Relaxed structures from a DFT study of CH4 adsorbed on 4H-SiC(0001), with one H on each top Si atom

They can include metastable forms and reference structures, such as a clean host or a free molecule. Learned potentials proposed many of the starting structures, and made any amorphous part.

A slab (C49H28Si48), relaxed in r2SCAN+rVV10 with the first 36 atoms held:
125
Lattice="10.6518 0 0 -5.3259 9.2248 0 0 0 28" pbc="T T F"
H 0 0 5
H 5.326 0 5
H 2.663 1.537 5
H 7.989 1.537 5
H 0 3.075 5
H 5.326 3.075 5
H -2.663 4.612 5
H 2.663 4.612 5
H 0 6.15 5
H 5.326 6.15 5
H -2.663 7.687 5
H 2.663 7.687 5
C 0 0 6.098
C 5.326 0 6.098
C 2.663 1.537 6.098
C 7.989 1.537 6.098
C 0 3.075 6.098
C 5.326 3.075 6.098
C -2.663 4.612 6.098
C 2.663 4.612 6.098
C 0 6.15 6.098
C 5.326 6.15 6.098
C -2.663 7.687 6.098
C 2.663 7.687 6.098
Si 3.551 0 6.729
Si 8.877 0 6.729
Si 0.888 1.537 6.729
Si 6.213 1.537 6.729
Si -1.775 3.075 6.729
Si 3.551 3.075 6.729
Si 0.888 4.612 6.729
Si 6.213 4.612 6.729
Si -1.775 6.15 6.729
Si 3.551 6.15 6.729
Si -4.438 7.687 6.729
Si 0.888 7.687 6.729
C 3.551 0 8.617
C 8.877 0 8.617
C 0.888 1.537 8.617
C 6.214 1.537 8.617
C -1.775 3.075 8.617
C 3.551 3.075 8.617
C 0.888 4.612 8.617
C 6.214 4.612 8.617
C -1.775 6.15 8.617
C 3.551 6.15 8.617
C -4.438 7.687 8.617
C 0.888 7.687 8.617
Si 0 0 9.246
Si 5.326 0 9.246
Si 2.663 1.537 9.246
Si 7.989 1.537 9.246
Si 0 3.075 9.246
Si 5.326 3.075 9.246
Si -2.663 4.612 9.246
Si 2.663 4.612 9.246
Si 0 6.15 9.246
Si 5.326 6.15 9.246
Si -2.663 7.687 9.246
Si 2.663 7.687 9.246
C 0 0 11.129
C 5.326 0 11.129
C 2.663 1.537 11.129
C 7.989 1.537 11.129
C 0 3.075 11.129
C 5.326 3.075 11.129
C -2.663 4.612 11.129
C 2.663 4.612 11.129
C 0 6.15 11.129
C 5.326 6.15 11.129
C -2.663 7.687 11.129
C 2.663 7.687 11.129
Si 1.775 0 11.763
Si 7.101 0 11.764
Si -0.887 1.537 11.764
Si 4.438 1.537 11.763
Si 1.776 3.075 11.763
Si 7.101 3.075 11.764
Si -0.887 4.612 11.764
Si 4.438 4.612 11.764
Si -3.55 6.15 11.764
Si 1.775 6.15 11.763
Si -0.888 7.687 11.764
Si 4.438 7.687 11.764
C 1.775 -0.001 13.655
C 7.101 0 13.656
C -0.887 1.537 13.656
C 4.438 1.537 13.655
C 1.775 3.075 13.655
C 7.102 3.075 13.655
C -0.888 4.612 13.656
C 4.438 4.612 13.655
C -3.551 6.15 13.656
C 1.775 6.15 13.655
C -0.888 7.687 13.656
C 4.438 7.687 13.656
Si 0 0 14.273
Si 5.326 0 14.273
Si 2.663 1.537 14.272
Si 7.989 1.538 14.273
Si 0.001 3.075 14.273
Si 5.326 3.075 14.272
Si -2.663 4.612 14.273
Si 2.663 4.612 14.272
Si 0 6.15 14.273
Si 5.326 6.149 14.273
Si -2.663 7.687 14.273
Si 2.663 7.687 14.273
H 0.002 0 15.763
H 5.325 0.002 15.763
H 2.661 1.534 15.761
H 7.989 1.538 15.763
H 0.003 3.075 15.763
H 5.327 3.075 15.762
H -2.663 4.612 15.763
H 2.662 4.614 15.762
H 0.001 6.149 15.763
H 5.325 6.148 15.763
H -2.663 7.688 15.763
H 2.663 7.686 15.763
H 3.997 2.106 18.113
H 2.461 2.997 18.086
H 4 3.882 18.119
C 3.479 2.993 18.47
H 3.458 2.99 19.558

A slab (C49H28Si48), relaxed in r2SCAN+rVV10 with the first 36 atoms held:
125
Lattice="10.6518 0 0 -5.3259 9.2248 0 0 0 28" pbc="T T F"
H 0 0 5
H 5.326 0 5
H 2.663 1.537 5
H 7.989 1.537 5
H 0 3.075 5
H 5.326 3.075 5
H -2.663 4.612 5
H 2.663 4.612 5
H 0 6.15 5
H 5.326 6.15 5
H -2.663 7.687 5
H 2.663 7.687 5
C 0 0 6.098
C 5.326 0 6.098
C 2.663 1.537 6.098
C 7.989 1.537 6.098
C 0 3.075 6.098
C 5.326 3.075 6.098
C -2.663 4.612 6.098
C 2.663 4.612 6.098
C 0 6.15 6.098
C 5.326 6.15 6.098
C -2.663 7.687 6.098
C 2.663 7.687 6.098
Si 3.551 0 6.729
Si 8.877 0 6.729
Si 0.888 1.537 6.729
Si 6.213 1.537 6.729
Si -1.775 3.075 6.729
Si 3.551 3.075 6.729
Si 0.888 4.612 6.729
Si 6.213 4.612 6.729
Si -1.775 6.15 6.729
Si 3.551 6.15 6.729
Si -4.438 7.687 6.729
Si 0.888 7.687 6.729
C 3.551 0 8.617
C 8.877 0 8.617
C 0.888 1.537 8.617
C 6.214 1.537 8.617
C -1.775 3.075 8.617
C 3.551 3.075 8.617
C 0.888 4.612 8.617
C 6.214 4.612 8.617
C -1.775 6.15 8.617
C 3.551 6.15 8.617
C -4.438 7.687 8.617
C 0.888 7.687 8.617
Si 0 0 9.246
Si 5.326 0 9.246
Si 2.663 1.537 9.246
Si 7.989 1.537 9.246
Si 0 3.075 9.246
Si 5.326 3.075 9.246
Si -2.663 4.612 9.246
Si 2.663 4.612 9.246
Si 0 6.15 9.246
Si 5.326 6.15 9.246
Si -2.663 7.687 9.246
Si 2.663 7.687 9.246
C 0 0 11.129
C 5.326 0 11.129
C 2.663 1.537 11.129
C 7.989 1.537 11.129
C 0 3.075 11.129
C 5.326 3.075 11.129
C -2.663 4.612 11.129
C 2.663 4.612 11.129
C 0 6.149 11.129
C 5.326 6.149 11.129
C -2.663 7.687 11.129
C 2.663 7.687 11.129
Si 1.776 0 11.764
Si 7.101 0 11.764
Si -0.887 1.537 11.764
Si 4.439 1.537 11.764
Si 1.775 3.075 11.764
Si 7.102 3.075 11.764
Si -0.887 4.612 11.764
Si 4.439 4.612 11.764
Si -3.55 6.15 11.764
Si 1.776 6.149 11.764
Si -0.887 7.687 11.764
Si 4.439 7.687 11.764
C 1.775 0 13.657
C 7.101 0 13.656
C -0.887 1.537 13.656
C 4.438 1.537 13.655
C 1.776 3.075 13.656
C 7.102 3.075 13.656
C -0.887 4.612 13.657
C 4.439 4.612 13.657
C -3.55 6.15 13.656
C 1.775 6.149 13.655
C -0.887 7.687 13.655
C 4.439 7.687 13.655
Si 0 0 14.273
Si 5.326 0 14.273
Si 2.663 1.537 14.273
Si 7.989 1.537 14.273
Si 0 3.074 14.273
Si 5.326 3.074 14.273
Si -2.663 4.612 14.273
Si 2.663 4.612 14.273
Si 5.326 6.15 14.273
Si 0.001 6.15 14.272
Si -2.663 7.687 14.273
Si 2.663 7.687 14.272
H 5.324 -0.001 15.762
H 10.65 -0.001 15.763
H 2.664 1.537 15.763
H 7.99 1.539 15.762
H 0 3.074 15.763
H 5.327 3.072 15.763
H -2.663 4.611 15.763
H 2.662 4.613 15.763
H 0.002 6.152 15.763
H 5.326 6.151 15.763
H -2.662 7.687 15.763
H 2.665 7.684 15.762
H 6.587 0.793 18.11
H 1.255 8.242 18.111
H 2.796 9.125 18.123
C 1.768 9.128 18.479
H 1.76 9.129 19.567

A slab (C49H28Si48), relaxed in r2SCAN+rVV10 with the first 36 atoms held:
125
Lattice="10.6518 0 0 -5.3259 9.2248 0 0 0 28" pbc="T T F"
H 0 0 5
H 5.326 0 5
H 2.663 1.537 5
H 7.989 1.537 5
H 0 3.075 5
H 5.326 3.075 5
H -2.663 4.612 5
H 2.663 4.612 5
H 0 6.15 5
H 5.326 6.15 5
H -2.663 7.687 5
H 2.663 7.687 5
C 0 0 6.098
C 5.326 0 6.098
C 2.663 1.537 6.098
C 7.989 1.537 6.098
C 0 3.075 6.098
C 5.326 3.075 6.098
C -2.663 4.612 6.098
C 2.663 4.612 6.098
C 0 6.15 6.098
C 5.326 6.15 6.098
C -2.663 7.687 6.098
C 2.663 7.687 6.098
Si 3.551 0 6.729
Si 8.877 0 6.729
Si 0.888 1.537 6.729
Si 6.213 1.537 6.729
Si -1.775 3.075 6.729
Si 3.551 3.075 6.729
Si 0.888 4.612 6.729
Si 6.213 4.612 6.729
Si -1.775 6.15 6.729
Si 3.551 6.15 6.729
Si -4.438 7.687 6.729
Si 0.888 7.687 6.729
C 3.551 0 8.617
C 8.877 0 8.617
C 0.888 1.537 8.617
C 6.214 1.537 8.617
C -1.775 3.075 8.617
C 3.551 3.075 8.617
C 0.888 4.612 8.617
C 6.213 4.612 8.617
C -1.775 6.15 8.617
C 3.551 6.15 8.617
C -4.438 7.687 8.617
C 0.888 7.687 8.617
Si 0 0 9.246
Si 5.326 0 9.246
Si 2.663 1.537 9.246
Si 7.989 1.538 9.246
Si 0 3.075 9.246
Si 5.326 3.075 9.246
Si -2.663 4.612 9.246
Si 2.663 4.612 9.246
Si 0 6.15 9.246
Si 5.326 6.15 9.246
Si -2.663 7.687 9.246
Si 2.663 7.687 9.246
C 0 0 11.129
C 5.326 0 11.129
C 2.663 1.537 11.129
C 7.989 1.538 11.129
C 0 3.075 11.129
C 5.326 3.075 11.129
C -2.663 4.612 11.129
C 2.663 4.612 11.129
C 0 6.15 11.129
C 5.326 6.15 11.129
C -2.663 7.687 11.129
C 2.663 7.687 11.129
Si 1.775 0 11.764
Si 7.101 0 11.763
Si -0.888 1.538 11.764
Si 4.438 1.538 11.763
Si 1.775 3.075 11.764
Si 7.101 3.075 11.764
Si -0.888 4.612 11.764
Si 4.438 4.612 11.764
Si -3.551 6.15 11.764
Si 1.775 6.15 11.764
Si -0.888 7.687 11.763
Si 4.438 7.687 11.764
C 1.775 0 13.656
C 7.101 0 13.655
C -0.888 1.538 13.657
C 4.438 1.538 13.655
C 1.775 3.075 13.656
C 7.101 3.075 13.656
C -0.888 4.612 13.656
C 4.438 4.612 13.657
C -3.551 6.15 13.656
C 1.775 6.15 13.656
C -0.888 7.687 13.655
C 4.438 7.687 13.656
Si 0 0 14.273
Si 5.326 0 14.272
Si 2.663 1.538 14.273
Si 7.988 1.537 14.273
Si 0 3.075 14.273
Si 5.326 3.075 14.273
Si -2.663 4.612 14.273
Si 2.663 4.613 14.273
Si 0 6.15 14.272
Si 5.326 6.15 14.273
Si -2.662 7.687 14.273
Si 2.663 7.688 14.273
H -0.001 0 15.764
H 5.324 0.002 15.761
H 2.664 1.537 15.763
H 7.987 1.536 15.763
H 0 3.076 15.763
H 5.326 3.073 15.763
H -2.662 4.612 15.763
H 2.662 4.614 15.764
H -0.002 6.149 15.762
H 5.326 6.15 15.764
H -2.661 7.687 15.764
H 2.663 7.689 15.763
H 1.136 7.184 17.99
H -0.385 8.069 18.23
H 1.161 8.944 18.216
C 0.666 8.019 18.506
H 0.754 7.879 19.581

A slab (C49H28Si48), relaxed in r2SCAN+rVV10 with the first 36 atoms held:
125
Lattice="10.6518 0 0 -5.3259 9.2248 0 0 0 28" pbc="T T F"
H 0 0 5
H 5.326 0 5
H 2.663 1.537 5
H 7.989 1.537 5
H 0 3.075 5
H 5.326 3.075 5
H -2.663 4.612 5
H 2.663 4.612 5
H 0 6.15 5
H 5.326 6.15 5
H -2.663 7.687 5
H 2.663 7.687 5
C 0 0 6.098
C 5.326 0 6.098
C 2.663 1.537 6.098
C 7.989 1.537 6.098
C 0 3.075 6.098
C 5.326 3.075 6.098
C -2.663 4.612 6.098
C 2.663 4.612 6.098
C 0 6.15 6.098
C 5.326 6.15 6.098
C -2.663 7.687 6.098
C 2.663 7.687 6.098
Si 3.551 0 6.729
Si 8.877 0 6.729
Si 0.888 1.537 6.729
Si 6.213 1.537 6.729
Si -1.775 3.075 6.729
Si 3.551 3.075 6.729
Si 0.888 4.612 6.729
Si 6.213 4.612 6.729
Si -1.775 6.15 6.729
Si 3.551 6.15 6.729
Si -4.438 7.687 6.729
Si 0.888 7.687 6.729
C 3.551 0 8.617
C 8.877 0 8.617
C 0.888 1.537 8.617
C 6.214 1.537 8.617
C -1.775 3.075 8.617
C 3.551 3.075 8.617
C 0.888 4.612 8.617
C 6.214 4.612 8.617
C -1.775 6.15 8.617
C 3.551 6.15 8.617
C -4.438 7.687 8.617
C 0.888 7.687 8.617
Si 0 0 9.246
Si 5.326 0 9.246
Si 2.663 1.537 9.246
Si 7.989 1.537 9.246
Si 0 3.075 9.246
Si 5.326 3.075 9.246
Si -2.663 4.612 9.246
Si 2.663 4.612 9.246
Si 0 6.15 9.246
Si 5.326 6.15 9.246
Si -2.663 7.687 9.246
Si 2.663 7.687 9.246
C 0 0 11.129
C 5.326 0 11.129
C 2.663 1.537 11.129
C 7.989 1.537 11.129
C 0 3.075 11.129
C 5.326 3.075 11.129
C -2.663 4.612 11.129
C 2.663 4.612 11.129
C 0 6.15 11.129
C 5.326 6.15 11.129
C -2.663 7.687 11.129
C 2.663 7.687 11.129
Si 1.776 0 11.764
Si 7.101 0 11.764
Si -0.887 1.537 11.764
Si 4.439 1.537 11.764
Si 1.775 3.075 11.764
Si 7.101 3.075 11.764
Si -0.887 4.612 11.763
Si 4.438 4.612 11.764
Si -3.55 6.15 11.764
Si 1.776 6.15 11.763
Si -0.888 7.687 11.764
Si 4.438 7.687 11.764
C 1.776 0 13.656
C 7.101 0 13.655
C -0.887 1.537 13.656
C 4.439 1.537 13.656
C 1.775 3.075 13.656
C 7.102 3.075 13.656
C -0.888 4.612 13.655
C 4.438 4.612 13.656
C -3.551 6.149 13.656
C 1.776 6.15 13.655
C -0.888 7.687 13.656
C 4.438 7.687 13.657
Si 0 0 14.273
Si 5.326 0 14.273
Si 2.663 1.537 14.273
Si 7.989 1.537 14.273
Si 0 3.075 14.273
Si 5.326 3.075 14.273
Si -2.662 4.612 14.273
Si 2.663 4.612 14.273
Si 0 6.149 14.272
Si 5.326 6.149 14.273
Si -2.663 7.687 14.272
Si 2.662 7.687 14.272
H 0.001 0 15.763
H 5.327 0 15.762
H 2.664 1.536 15.763
H 7.989 1.536 15.763
H -0.001 3.076 15.763
H 5.326 3.074 15.763
H -2.661 4.614 15.763
H 2.662 4.614 15.763
H 0.002 6.147 15.761
H 5.326 6.149 15.763
H -2.664 7.686 15.762
H 2.66 7.687 15.763
H 0.409 7.47 18.126
H -1.223 8.165 18.052
H -1.012 6.418 18.301
C -0.603 7.402 18.52
H -0.586 7.558 19.597
